Relaxed point defects in CaSrSeTe (R3m)

Each is one defect in a periodic cell, named by the atoms that it adds and removes. Nearby atoms may have rearranged, and its site needn't be the most stable one. Unless it was free, the lattice is the bulk crystal's, which may come from another functional.

Se in place of one Ca atom (Ca11Se13Sr12Te12, charge -4), relaxed in r2SCAN+rVV10:
48
Lattice="-8.8847 2.5648 -7.2869 -2.2212 -8.9768 -7.2869 -11.1059 1.2824 7.2869" pbc="T T T"
Se -11.07 -6.392 -13.19
Sr -11.099 -4.062 -11.49
Te -6.758 -6.4 -9.237
Te -13.319 -2.608 -9.183
Te -8.919 -2.649 -9.235
Te -11.109 -6.417 -9.084
Ca -11.082 -1.333 -7.357
Ca -4.511 -5.188 -7.318
Ca -17.749 -5.142 -7.28
Ca -13.303 -5.143 -7.299
Ca -8.903 -5.14 -7.299
Ca -6.747 -1.314 -7.318
Se -8.985 -7.668 -5.656
Se -5.013 -7.427 -5.679
Se -11.133 -3.947 -5.655
Se -6.677 -3.855 -5.683
Se -15.429 -3.84 -5.675
Se -19.4 -3.504 -5.667
Se -8.939 -0.63 -5.679
Se -13.334 -0.005 -5.718
Sr -10.901 1.399 -4.24
Sr -6.846 1.395 -4.203
Sr -4.452 -2.572 -3.905
Sr -13.265 -2.548 -3.879
Sr -15.502 1.327 -3.879
Sr -11.19 -6.461 -3.795
Sr -15.548 -6.415 -3.814
Sr -6.805 -6.352 -3.799
Sr -8.903 -2.719 -3.795
Sr -17.568 -2.448 -3.798
Te -13.345 -5.082 -1.854
Te -6.691 -1.252 -1.897
Te -2.261 -1.307 -1.88
Te -11.085 -1.202 -1.873
Te -17.738 2.522 -1.853
Te -13.247 2.547 -1.87
Te -8.926 -5.155 -1.779
Te -15.452 -1.228 -1.789
Ca -4.472 0.046 -0.069
Ca -11.105 -3.82 0.005
Ca -6.637 -3.832 -0.024
Ca -13.288 0.024 0.012
Ca -8.883 0.026 -0.012
Se -13.324 -2.544 1.596
Se -8.819 -2.465 1.612
Se -15.529 1.274 1.596
Se -11.137 1.265 1.642
Sr -11.107 -1.281 3.471

Se in place of one Ca atom (Ca11Se13Sr12Te12, charge +1, atomic moments summing to 0.6 μB), relaxed in r2SCAN+rVV10:
48
Lattice="-8.8847 2.5648 -7.2869 -2.2212 -8.9768 -7.2869 -11.1059 1.2824 7.2869" pbc="T T T"
Sr -11.116 -3.909 -11.227
Te -11.139 -6.425 -9.103
Te -6.678 -6.425 -9.119
Te -8.91 -2.559 -9.118
Te -13.276 -2.514 -9.105
Ca -13.339 -5.122 -7.275
Ca -8.919 -5.142 -7.278
Ca -4.564 -5.161 -7.168
Ca -11.046 -1.365 -7.171
Ca -6.76 -1.36 -7.168
Ca -17.733 -5.053 -7.137
Se -13.318 0.014 -5.67
Se -8.937 -7.683 -5.611
Se -4.573 -7.634 -5.597
Se -11.13 -3.887 -5.61
Se -6.729 -3.876 -5.615
Se -19.884 -3.778 -5.602
Se -15.504 -3.825 -5.611
Se -8.905 -0.132 -5.595
Sr -15.596 -6.398 -3.891
Sr -11.099 -6.401 -3.88
Sr -4.515 -2.598 -3.943
Sr -13.326 -2.483 -3.918
Sr -15.486 1.256 -3.917
Sr -11.077 1.308 -3.924
Sr -6.729 1.314 -3.941
Sr -6.689 -6.411 -3.788
Sr -17.758 -2.55 -3.816
Sr -8.905 -2.577 -3.786
Te -8.923 -5.149 -1.773
Te -15.554 -1.277 -1.78
Te -11.152 -1.317 -1.788
Te -6.605 -1.254 -1.816
Te -2.297 -1.322 -1.751
Te -13.388 2.557 -1.789
Te -13.319 -5.067 -1.733
Te -17.724 2.55 -1.732
Ca -6.647 -3.831 -0.007
Ca -13.339 0.003 0.045
Ca -8.891 -0.003 0.013
Ca -11.025 -3.844 0.148
Ca -4.49 0.103 0.114
Se -13.348 -2.563 1.649
Se -15.564 1.274 1.649
Se -8.849 -2.527 1.676
Se -11.12 1.283 1.698
Sr -11.124 -1.321 3.395
Se -11.123 1.28 6.167

Se in place of one Ca atom (Ca11Se13Sr12Te12, charge -1, atomic moments summing to 0.6 μB), relaxed in r2SCAN+rVV10:
48
Lattice="-8.8847 2.5648 -7.2869 -2.2212 -8.9768 -7.2869 -11.1059 1.2824 7.2869" pbc="T T T"
Sr -11.164 -3.893 -11.296
Te -11.116 -6.406 -9.184
Te -6.69 -6.388 -9.152
Te -13.364 -2.599 -9.163
Te -8.922 -2.591 -9.185
Ca -11.167 -1.286 -7.374
Ca -17.794 -5.167 -7.269
Ca -4.447 -5.168 -7.304
Ca -13.346 -5.138 -7.31
Ca -8.917 -5.12 -7.308
Ca -15.573 -1.306 -7.289
Ca -6.707 -1.28 -7.285
Se -7.878 2.175 -6.351
Se -8.949 -7.681 -5.681
Se -15.553 -3.858 -5.671
Se -11.138 -3.862 -5.699
Se -6.698 -3.836 -5.687
Se -19.804 -3.539 -5.697
Se -8.998 -0.259 -5.675
Se -13.363 0.002 -5.693
Se -4.631 -7.588 -5.633
Sr -11.08 1.358 -4.034
Sr -11.17 -6.388 -3.865
Sr -6.745 -6.389 -3.884
Sr -13.329 -2.563 -3.885
Sr -8.914 -2.642 -3.853
Sr -4.448 -2.571 -3.878
Sr -15.538 1.296 -3.911
Sr -15.523 -6.427 -3.819
Sr -17.686 -2.503 -3.825
Sr -6.638 1.214 -3.841
Te -13.335 -5.104 -1.85
Te -2.239 -1.287 -1.854
Te -11.112 -1.181 -1.908
Te -17.798 2.567 -1.854
Te -13.335 2.564 -1.864
Te -8.93 -5.149 -1.813
Te -6.695 -1.314 -1.827
Te -15.54 -1.242 -1.822
Ca -11.168 -3.714 -0.107
Ca -13.332 0.028 -0.003
Ca -8.903 0.02 -0.013
Ca -4.41 0.016 -0.026
Se -13.354 -2.54 1.591
Se -8.906 -2.532 1.62
Se -15.535 1.274 1.625
Se -11.122 1.285 1.603
Sr -11.167 -1.27 3.424

Se in place of one Ca atom (Ca11Se13Sr12Te12, charge -3, atomic moments summing to 0.6 μB), relaxed in r2SCAN+rVV10:
48
Lattice="-8.8847 2.5648 -7.2869 -2.2212 -8.9768 -7.2869 -11.1059 1.2824 7.2869" pbc="T T T"
Se -10.793 -6.243 -13.293
Sr -11.127 -3.998 -11.396
Te -6.746 -6.412 -9.214
Te -13.333 -2.606 -9.178
Te -8.923 -2.635 -9.215
Te -11.112 -6.416 -9.102
Ca -17.754 -5.169 -7.31
Ca -4.491 -5.195 -7.32
Ca -13.32 -5.145 -7.296
Ca -8.908 -5.142 -7.298
Ca -11.1 -1.321 -7.349
Ca -6.746 -1.289 -7.32
Se -8.972 -7.678 -5.672
Se -4.909 -7.507 -5.657
Se -11.136 -3.931 -5.672
Se -6.684 -3.858 -5.689
Se -15.476 -3.846 -5.68
Se -19.505 -3.563 -5.653
Se -8.959 -0.499 -5.656
Se -13.324 0.002 -5.707
Sr -10.887 1.409 -4.198
Sr -6.801 1.335 -4.104
Sr -4.451 -2.571 -3.899
Sr -13.284 -2.55 -3.889
Sr -15.512 1.313 -3.89
Sr -11.181 -6.455 -3.812
Sr -15.546 -6.419 -3.82
Sr -6.799 -6.37 -3.823
Sr -8.915 -2.704 -3.822
Sr -17.607 -2.472 -3.802
Te -13.346 -5.083 -1.868
Te -6.697 -1.269 -1.887
Te -2.254 -1.302 -1.864
Te -11.093 -1.2 -1.885
Te -17.737 2.523 -1.875
Te -13.25 2.537 -1.88
Te -8.926 -5.154 -1.789
Te -15.485 -1.245 -1.797
Ca -4.471 0.025 -0.06
Ca -11.131 -3.81 -0.024
Ca -6.648 -3.84 -0.018
Ca -13.304 0.014 0.006
Ca -8.894 0.013 -0.009
Se -13.331 -2.559 1.599
Se -8.847 -2.503 1.607
Se -15.545 1.276 1.6
Se -11.138 1.264 1.632
Sr -11.112 -1.277 3.465

Te in place of one Sr atom (Ca12Se12Sr11Te13, charge -3, atomic moments summing to 0.6 μB), relaxed in r2SCAN+rVV10:
48
Lattice="-8.8847 2.5648 -7.2869 -2.2212 -8.9768 -7.2869 -11.1059 1.2824 7.2869" pbc="T T T"
Sr -11.081 -3.803 -11.127
Te -11.109 -6.398 -9.135
Te -6.698 -6.364 -9.133
Te -13.292 -2.588 -9.063
Te -8.875 -2.529 -9.135
Ca -22.161 -5.088 -7.254
Ca -17.749 -5.131 -7.263
Ca -4.435 -5.14 -7.285
Ca -15.536 -1.289 -7.261
Ca -11.084 -1.21 -7.278
Ca -6.711 -1.322 -7.197
Ca -8.983 -5.18 -7.118
Ca -13.146 -5.281 -7.012
Se -8.322 -7.723 -5.839
Se -11.069 -3.563 -5.711
Se -4.352 -7.686 -5.618
Se -19.98 -3.83 -5.615
Se -15.518 -3.836 -5.616
Se -6.651 -3.848 -5.608
Se -13.348 0.024 -5.626
Se -8.914 0.02 -5.573
Te -11.223 -7.123 -4.765
Sr -17.798 -2.538 -3.901
Sr -15.678 1.573 -3.902
Sr -15.558 -6.359 -3.817
Sr -6.642 -6.386 -3.797
Sr -13.287 -2.59 -3.849
Sr -8.919 -2.618 -3.809
Sr -4.405 -2.577 -3.837
Sr -11.145 1.3 -3.845
Sr -6.674 1.28 -3.848
Te -15.651 -1.273 -1.932
Te -2.119 -1.284 -1.874
Te -13.332 -5.115 -1.788
Te -8.871 -5.139 -1.768
Te -11.111 -1.255 -1.803
Te -6.638 -1.281 -1.822
Te -13.327 2.582 -1.825
Te -17.752 2.478 -1.56
Ca -13.566 -0.104 -0.114
Ca -4.255 -0.064 -0.072
Ca -11.111 -3.859 -0.017
Ca -8.854 0.075 0.072
Se -11.76 1.162 1.45
Se -13.339 -2.576 1.646
Se -8.873 -2.558 1.613
Se -15.632 1.253 1.702
Sr -10.922 -1.032 3.367

Te in place of one Ca atom (Ca11Se12Sr12Te13, charge -2), loosely relaxed in r2SCAN+rVV10:
48
Lattice="-8.8847 2.5648 -7.2869 -2.2212 -8.9768 -7.2869 -11.1059 1.2824 7.2869" pbc="T T T"
Sr -11.122 -3.994 -11.351
Te -13.349 -2.631 -9.193
Te -8.933 -2.605 -9.188
Te -11.114 -6.412 -9.102
Te -6.667 -6.364 -9.141
Ca -11.182 -1.321 -7.394
Ca -17.929 -5.181 -7.291
Ca -13.358 -5.145 -7.296
Ca -8.908 -5.11 -7.293
Ca -15.561 -1.347 -7.292
Te -8.128 2.275 -6.128
Se -8.927 -7.671 -5.713
Se -15.552 -3.861 -5.668
Se -11.145 -3.882 -5.686
Se -6.701 -3.803 -5.691
Se -19.698 -3.387 -5.693
Se -9.069 -0.365 -5.666
Se -13.32 -0.016 -5.715
Se -4.738 -7.533 -5.64
Sr -11.008 1.406 -4.063
Sr -15.483 1.288 -3.961
Sr -11.167 -6.434 -3.863
Sr -6.778 -6.374 -3.872
Sr -13.32 -2.561 -3.885
Sr -4.443 -2.589 -3.891
Sr -15.524 -6.423 -3.823
Sr -8.926 -2.666 -3.838
Sr -17.657 -2.466 -3.806
Sr -6.608 1.181 -3.724
Te -17.689 2.483 -2.061
Te -13.33 -5.095 -1.857
Te -2.242 -1.298 -1.864
Te -11.113 -1.148 -1.913
Te -13.325 2.575 -1.859
Te -8.937 -5.153 -1.824
Te -6.691 -1.364 -1.81
Te -15.515 -1.232 -1.808
Ca -11.151 -3.684 -0.116
Ca -15.547 -3.86 -0.012
Ca -13.337 0.044 0.002
Ca -8.896 0.011 0.006
Ca -4.411 0.017 -0.031
Ca -17.843 0.095 -0.033
Se -13.352 -2.547 1.59
Se -8.867 -2.533 1.579
Se -15.549 1.278 1.642
Se -11.139 1.275 1.608
Sr -11.133 -1.288 3.42

Te in place of one Ca atom (Ca11Se12Sr12Te13, charge -4), relaxed in r2SCAN+rVV10:
48
Lattice="-8.8847 2.5648 -7.2869 -2.2212 -8.9768 -7.2869 -11.1059 1.2824 7.2869" pbc="T T T"
Te -11.062 -6.383 -13.551
Sr -11.094 -4.044 -11.439
Te -6.732 -6.406 -9.211
Te -13.312 -2.593 -9.174
Te -8.915 -2.629 -9.213
Te -11.111 -6.416 -9.105
Ca -17.825 -5.157 -7.258
Ca -4.474 -5.224 -7.303
Ca -13.31 -5.129 -7.301
Ca -8.894 -5.135 -7.294
Ca -11.061 -1.287 -7.348
Ca -6.765 -1.262 -7.302
Se -8.972 -7.665 -5.678
Se -11.124 -3.938 -5.677
Se -6.688 -3.862 -5.684
Se -15.436 -3.824 -5.678
Se -13.314 0.007 -5.731
Se -5.028 -7.421 -5.58
Se -8.944 -0.646 -5.577
Se -19.378 -3.493 -5.546
Sr -10.921 1.387 -4.202
Sr -6.829 1.392 -4.151
Sr -4.476 -2.585 -3.934
Sr -13.253 -2.523 -3.909
Sr -15.475 1.325 -3.909
Sr -11.178 -6.453 -3.834
Sr -15.557 -6.406 -3.85
Sr -6.848 -6.331 -3.749
Sr -8.904 -2.768 -3.746
Sr -17.533 -2.429 -3.74
Te -2.284 -1.322 -1.96
Te -13.349 -5.048 -1.941
Te -6.674 -1.256 -1.886
Te -17.712 2.502 -1.943
Te -15.434 -1.215 -1.763
Te -11.089 -1.23 -1.845
Te -13.271 2.555 -1.847
Te -8.964 -5.179 -1.734
Ca -4.421 0.04 -0.061
Ca -11.151 -3.879 0.03
Ca -6.65 -3.841 -0.016
Ca -13.28 0.029 0.021
Ca -8.875 0.013 -0.014
Se -13.336 -2.573 1.594
Se -8.811 -2.479 1.608
Se -15.561 1.278 1.597
Se -11.128 1.27 1.623
Sr -11.106 -1.294 3.434

Te in place of one Ca atom (Ca11Se12Sr12Te13, charge -3, atomic moments summing to 0.6 μB), relaxed in r2SCAN+rVV10:
48
Lattice="-8.8847 2.5648 -7.2869 -2.2212 -8.9768 -7.2869 -11.1059 1.2824 7.2869" pbc="T T T"
Te -10.8 -6.261 -13.56
Sr -11.12 -3.984 -11.361
Te -6.73 -6.407 -9.199
Te -13.336 -2.603 -9.176
Te -8.916 -2.628 -9.201
Te -11.115 -6.417 -9.111
Ca -11.1 -1.32 -7.351
Ca -17.795 -5.172 -7.29
Ca -4.474 -5.21 -7.308
Ca -13.326 -5.14 -7.296
Ca -8.901 -5.139 -7.296
Ca -6.754 -1.265 -7.307
Se -8.971 -7.675 -5.683
Se -11.133 -3.933 -5.682
Se -6.683 -3.856 -5.682
Se -15.475 -3.837 -5.682
Se -13.319 0.004 -5.723
Se -4.942 -7.514 -5.617
Se -19.444 -3.521 -5.574
Se -8.987 -0.529 -5.614
Sr -10.929 1.384 -4.154
Sr -6.782 1.332 -4.062
Sr -4.457 -2.574 -3.902
Sr -13.28 -2.527 -3.912
Sr -15.489 1.306 -3.913
Sr -11.182 -6.456 -3.834
Sr -15.548 -6.413 -3.835
Sr -6.82 -6.36 -3.801
Sr -8.918 -2.728 -3.798
Sr -17.561 -2.443 -3.753
Te -13.349 -5.038 -1.934
Te -6.694 -1.274 -1.884
Te -2.257 -1.303 -1.882
Te -11.099 -1.217 -1.866
Te -17.703 2.496 -1.94
Te -13.267 2.544 -1.864
Te -8.95 -5.169 -1.771
Te -15.458 -1.227 -1.769
Ca -4.467 0.025 -0.062
Ca -11.15 -3.837 -0.006
Ca -6.662 -3.848 -0.017
Ca -13.295 0.022 0.016
Ca -8.892 0.007 -0.01
Se -13.337 -2.571 1.605
Se -8.838 -2.504 1.603
Se -15.559 1.278 1.607
Se -11.137 1.265 1.624
Sr -11.108 -1.283 3.45

Sr in place of one Se atom (Ca12Se11Sr13Te12, charge +2), loosely relaxed in r2SCAN+rVV10:
48
Lattice="-8.8847 2.5648 -7.2869 -2.2212 -8.9768 -7.2869 -11.1059 1.2824 7.2869" pbc="T T T"
Sr -11.159 -3.795 -11.067
Te -11.078 -6.4 -9.131
Te -6.648 -6.425 -9.094
Te -13.404 -2.587 -9.093
Te -8.885 -2.549 -9.095
Ca -17.225 -5.411 -7.329
Ca -13.243 -5.145 -7.253
Ca -8.891 -5.137 -7.285
Ca -4.469 -5.119 -7.258
Ca -11.163 -1.367 -7.264
Ca -6.666 -1.316 -7.256
Ca -15.538 -1.28 -7.193
Sr -20.014 -3.858 -6.875
Se -4.475 -7.659 -5.688
Se -6.722 -3.884 -5.657
Se -8.87 -0.051 -5.685
Se -8.899 -7.69 -5.613
Se -15.488 -3.872 -5.588
Se -11.107 -3.865 -5.615
Se -13.323 -0.001 -5.637
Sr -11.009 1.339 -4
Sr -11.104 -6.412 -3.874
Sr -6.702 -6.412 -3.861
Sr -8.902 -2.604 -3.863
Sr -4.558 -2.636 -3.938
Sr -15.535 -6.42 -3.808
Sr -13.298 -2.55 -3.838
Sr -17.716 -2.539 -3.765
Sr -6.641 1.208 -3.782
Sr -15.517 1.295 -3.84
Te -2.443 -1.414 -1.948
Te -11.076 -1.076 -1.95
Te -13.135 2.485 -1.947
Te -15.508 -1.259 -1.791
Te -6.719 -1.343 -1.808
Te -13.259 -5.156 -1.68
Te -8.945 -5.165 -1.659
Te -17.756 2.628 -1.683
Ca -0.53 -0.312 -0.115
Ca -11.071 -3.235 -0.044
Ca -4.542 -0.012 0.024
Ca -8.852 0.076 0.034
Ca -13.306 0.008 0.054
Se -13.322 -2.54 1.652
Se -8.873 -2.506 1.698
Se -15.521 1.268 1.652
Se -11.102 1.281 1.674
Sr -11.105 -1.274 3.476

Sr in place of one Se atom (Ca12Se11Sr13Te12, charge +4), loosely relaxed in r2SCAN+rVV10:
48
Lattice="-8.8847 2.5648 -7.2869 -2.2212 -8.9768 -7.2869 -11.1059 1.2824 7.2869" pbc="T T T"
Sr -11.327 -3.695 -10.951
Te -11.038 -6.376 -9.208
Te -6.674 -6.42 -9.147
Te -8.894 -2.573 -9.146
Te -13.493 -2.553 -9.041
Ca -17.169 -5.438 -7.393
Ca -13.238 -5.148 -7.262
Ca -8.893 -5.138 -7.293
Ca -4.473 -5.116 -7.259
Ca -11.185 -1.365 -7.271
Ca -6.665 -1.322 -7.256
Ca -15.569 -1.297 -7.115
Sr -20.037 -3.854 -6.94
Se -4.379 -7.648 -5.708
Se -6.738 -3.894 -5.671
Se -8.819 0.019 -5.706
Se -8.896 -7.695 -5.625
Se -15.568 -3.878 -5.556
Se -11.111 -3.865 -5.626
Se -13.321 0.004 -5.637
Sr -4.582 -2.651 -3.972
Sr -10.999 1.347 -4.042
Sr -11.097 -6.411 -3.897
Sr -6.703 -6.426 -3.88
Sr -8.914 -2.599 -3.88
Sr -15.539 -6.434 -3.815
Sr -13.284 -2.536 -3.85
Sr -15.503 1.303 -3.846
Sr -6.639 1.007 -3.67
Sr -17.559 -2.448 -3.624
Te -2.494 -1.443 -1.994
Te -11.061 -1.029 -1.985
Te -13.091 2.476 -1.978
Te -6.732 -1.437 -1.755
Te -15.431 -1.216 -1.725
Te -13.238 -5.161 -1.644
Te -8.98 -5.19 -1.58
Te -17.753 2.66 -1.627
Ca -0.582 -0.345 -0.211
Ca -11.057 -3.166 -0.112
Ca -4.55 -0.031 0.013
Ca -8.849 0.085 0.024
Ca -13.254 0.04 0.071
Se -13.279 -2.603 1.648
Se -8.916 -2.57 1.734
Se -15.551 1.323 1.65
Se -11.082 1.29 1.675
Sr -11.114 -1.268 3.476

Sr in place of one Se atom (Ca12Se11Sr13Te12, charge +3, atomic moments summing to 0.2 μB), loosely relaxed in r2SCAN+rVV10:
48
Lattice="-8.8847 2.5648 -7.2869 -2.2212 -8.9768 -7.2869 -11.1059 1.2824 7.2869" pbc="T T T"
Sr -11.193 -3.771 -11.024
Te -11.068 -6.393 -9.148
Te -6.65 -6.425 -9.102
Te -13.427 -2.582 -9.081
Te -8.886 -2.552 -9.104
Ca -17.188 -5.429 -7.355
Ca -13.242 -5.145 -7.256
Ca -8.892 -5.136 -7.286
Ca -4.474 -5.115 -7.252
Ca -11.173 -1.367 -7.268
Ca -6.665 -1.323 -7.251
Ca -15.54 -1.282 -7.17
Sr -20.021 -3.857 -6.963
Se -4.421 -7.658 -5.693
Se -6.731 -3.889 -5.657
Se -8.844 -0.006 -5.692
Se -8.897 -7.693 -5.613
Se -15.527 -3.873 -5.574
Se -11.11 -3.863 -5.613
Se -13.32 0.002 -5.637
Sr -11.005 1.34 -4.012
Sr -11.102 -6.412 -3.888
Sr -6.693 -6.422 -3.869
Sr -8.905 -2.59 -3.87
Sr -4.571 -2.644 -3.947
Sr -15.539 -6.43 -3.807
Sr -13.298 -2.54 -3.842
Sr -15.512 1.292 -3.842
Sr -17.687 -2.522 -3.716
Sr -6.638 1.164 -3.739
Te -2.469 -1.429 -1.968
Te -11.071 -1.057 -1.965
Te -13.118 2.477 -1.963
Te -6.725 -1.367 -1.793
Te -15.49 -1.25 -1.769
Te -13.257 -5.156 -1.658
Te -17.754 2.637 -1.651
Te -8.953 -5.172 -1.62
Ca -0.566 -0.333 -0.163
Ca -11.068 -3.194 -0.072
Ca -4.546 -0.02 0.019
Ca -8.85 0.079 0.031
Ca -13.289 0.018 0.058
Se -13.303 -2.568 1.653
Se -8.894 -2.538 1.712
Se -15.536 1.295 1.654
Se -11.096 1.284 1.677
Sr -11.113 -1.27 3.48

Sr in place of one Se atom (Ca12Se11Sr13Te12, charge +1, atomic moments summing to 0.3 μB), relaxed in r2SCAN+rVV10:
48
Lattice="-8.8847 2.5648 -7.2869 -2.2212 -8.9768 -7.2869 -11.1059 1.2824 7.2869" pbc="T T T"
Sr -11.133 -3.798 -11.156
Te -11.06 -6.388 -9.137
Te -6.66 -6.413 -9.106
Te -13.367 -2.6 -9.107
Te -8.881 -2.567 -9.109
Ca -13.232 -5.145 -7.258
Ca -8.887 -5.134 -7.285
Ca -4.482 -5.109 -7.259
Ca -11.151 -1.376 -7.269
Ca -6.663 -1.331 -7.259
Ca -17.23 -5.413 -7.243
Ca -15.507 -1.262 -7.214
Sr -20.012 -3.865 -6.919
Se -4.541 -7.66 -5.678
Se -8.901 -0.105 -5.676
Se -8.902 -7.674 -5.603
Se -15.407 -3.854 -5.603
Se -11.095 -3.875 -5.602
Se -6.724 -3.885 -5.643
Se -13.307 0.009 -5.634
Sr -11.001 1.341 -3.968
Sr -17.777 -2.576 -3.898
Sr -4.555 -2.633 -3.9
Sr -6.631 1.233 -3.867
Sr -15.546 -6.413 -3.811
Sr -11.118 -6.421 -3.849
Sr -6.7 -6.409 -3.836
Sr -8.898 -2.603 -3.835
Sr -13.296 -2.548 -3.821
Sr -15.515 1.297 -3.823
Te -2.421 -1.399 -1.927
Te -11.08 -1.091 -1.925
Te -13.146 2.489 -1.924
Te -15.557 -1.289 -1.837
Te -6.71 -1.307 -1.82
Te -13.28 -5.154 -1.672
Te -17.764 2.611 -1.675
Te -8.932 -5.159 -1.647
Ca -11.082 -3.245 0.04
Ca -0.525 -0.306 -0.045
Ca -13.337 -0.008 0.023
Ca -4.541 0.004 0.018
Ca -8.849 0.085 0.027
Se -13.38 -2.476 1.649
Se -15.497 1.188 1.649
Se -8.821 -2.447 1.681
Se -11.107 1.28 1.67
Sr -11.106 -1.281 3.473

Sr in place of one Te atom (Ca12Se12Sr13Te11, charge +2), relaxed in r2SCAN+rVV10:
48
Lattice="-8.8847 2.5648 -7.2869 -2.2212 -8.9768 -7.2869 -11.1059 1.2824 7.2869" pbc="T T T"
Sr -11.147 -3.835 -11.309
Te -6.839 -6.438 -9.096
Te -13.313 -2.597 -9.132
Te -8.964 -2.648 -9.108
Sr -10.726 -6.438 -8.356
Ca -17.793 -5.109 -7.341
Ca -11.129 -1.289 -7.305
Ca -13.682 -4.968 -7.168
Ca -8.427 -4.807 -6.99
Se -8.996 -7.626 -5.81
Se -11.097 -3.966 -5.824
Se -4.491 -7.664 -5.726
Se -20 -3.845 -5.721
Se -13.346 -0.003 -5.685
Se -8.895 -0.042 -5.736
Se -15.662 -3.803 -5.595
Se -6.464 -3.715 -5.514
Sr -6.649 1.242 -4.105
Sr -11.084 1.308 -3.987
Sr -15.575 -6.41 -3.86
Sr -11.122 -6.408 -3.89
Sr -6.645 -6.416 -3.87
Sr -13.337 -2.553 -3.888
Sr -8.892 -2.524 -3.87
Sr -15.544 1.265 -3.869
Sr -17.843 -2.626 -3.809
Sr -4.361 -2.497 -3.796
Te -13.35 -5.118 -1.878
Te -8.881 -5.109 -1.884
Te -15.561 -1.293 -1.862
Te -11.101 -1.25 -1.879
Te -17.774 2.565 -1.879
Te -13.3 2.561 -1.888
Te -2.202 -1.254 -1.816
Te -6.74 -1.165 -1.828
Ca -13.325 -7.68 -0.015
Ca -11.13 -3.885 -0.036
Ca -15.516 -3.827 -0.027
Ca -6.677 -3.844 -0.018
Ca -17.735 0.034 -0.046
Ca -13.328 -0.002 -0.035
Ca -4.464 -0.006 -0.003
Ca -8.981 -0.47 0.204
Se -11.034 1.322 1.489
Se -13.307 -2.537 1.603
Se -15.5 1.294 1.578
Se -8.912 -2.73 1.733
Sr -11.134 -1.296 3.442

Sr in place of one Te atom (Ca12Se12Sr13Te11, charge +4), relaxed in r2SCAN+rVV10:
48
Lattice="-8.8847 2.5648 -7.2869 -2.2212 -8.9768 -7.2869 -11.1059 1.2824 7.2869" pbc="T T T"
Sr -11.13 -3.667 -11.399
Te -13.277 -2.653 -9.153
Te -6.858 -6.458 -9.095
Te -9.007 -2.679 -9.106
Sr -11.004 -6.425 -7.88
Ca -17.805 -5.106 -7.338
Ca -11.129 -1.287 -7.325
Ca -13.821 -4.859 -7.103
Ca -8.366 -4.805 -7.026
Se -9.034 -7.613 -5.856
Se -11.103 -4.038 -5.893
Se -4.447 -7.684 -5.68
Se -20.046 -3.872 -5.652
Se -13.405 -0.044 -5.744
Se -8.887 -0.004 -5.686
Se -15.734 -3.769 -5.542
Se -6.44 -3.709 -5.519
Sr -11.242 1.208 -4.14
Sr -6.528 1.182 -4.131
Sr -6.641 -6.403 -3.888
Sr -13.355 -2.547 -3.862
Sr -8.867 -2.535 -3.887
Sr -15.547 1.255 -3.858
Sr -15.574 -6.396 -3.839
Sr -11.113 -6.413 -3.828
Sr -17.87 -2.63 -3.762
Sr -4.331 -2.488 -3.813
Te -13.342 -5.11 -1.874
Te -8.876 -5.11 -1.884
Te -15.561 -1.288 -1.858
Te -11.042 -1.175 -1.917
Te -6.738 -1.159 -1.857
Te -17.763 2.551 -1.871
Te -13.198 2.575 -1.914
Te -2.183 -1.25 -1.818
Ca -13.307 0.014 -0.085
Ca -13.313 -7.679 -0.023
Ca -11.12 -3.892 -0.043
Ca -6.702 -3.868 -0.028
Ca -15.502 -3.812 -0.033
Ca -17.717 0.032 -0.04
Ca -4.463 -0.013 -0.024
Ca -8.925 -0.6 0.203
Se -10.919 1.381 1.348
Se -15.44 1.292 1.549
Se -13.275 -2.469 1.554
Se -8.913 -2.783 1.76
Sr -11.111 -1.301 3.45

Sr in place of one Te atom (Ca12Se12Sr13Te11, charge +3, atomic moments summing to 0.2 μB), loosely relaxed in r2SCAN+rVV10:
48
Lattice="-8.8847 2.5648 -7.2869 -2.2212 -8.9768 -7.2869 -11.1059 1.2824 7.2869" pbc="T T T"
Sr -11.145 -3.816 -11.328
Te -6.887 -6.444 -9.084
Te -8.984 -2.678 -9.105
Te -13.304 -2.61 -9.143
Sr -10.775 -6.444 -8.132
Ca -17.803 -5.108 -7.349
Ca -11.129 -1.287 -7.32
Ca -13.74 -4.922 -7.148
Ca -8.377 -4.78 -6.973
Se -11.088 -4.027 -5.893
Se -9.005 -7.622 -5.821
Se -4.484 -7.665 -5.724
Se -20.015 -3.851 -5.711
Se -13.351 -0.013 -5.701
Se -8.897 -0.038 -5.735
Se -15.691 -3.788 -5.581
Se -6.436 -3.695 -5.501
Sr -6.648 1.243 -4.11
Sr -11.109 1.294 -4.032
Sr -15.589 -6.394 -3.857
Sr -11.119 -6.413 -3.872
Sr -6.642 -6.407 -3.872
Sr -13.347 -2.549 -3.886
Sr -8.878 -2.522 -3.872
Sr -15.541 1.253 -3.866
Sr -17.855 -2.64 -3.79
Sr -4.346 -2.478 -3.792
Te -13.357 -5.113 -1.889
Te -8.882 -5.104 -1.885
Te -15.562 -1.299 -1.862
Te -11.085 -1.223 -1.896
Te -17.775 2.552 -1.886
Te -13.267 2.567 -1.899
Te -2.189 -1.242 -1.821
Te -6.759 -1.139 -1.831
Ca -13.329 0.001 -0.051
Ca -13.318 -7.674 -0.03
Ca -11.137 -3.894 -0.041
Ca -15.504 -3.816 -0.02
Ca -6.682 -3.849 -0.019
Ca -17.72 0.038 -0.043
Ca -4.463 -0.011 -0.004
Ca -8.976 -0.549 0.219
Se -10.953 1.358 1.377
Se -13.297 -2.524 1.598
Se -15.49 1.307 1.576
Se -8.913 -2.77 1.751
Sr -11.128 -1.317 3.448
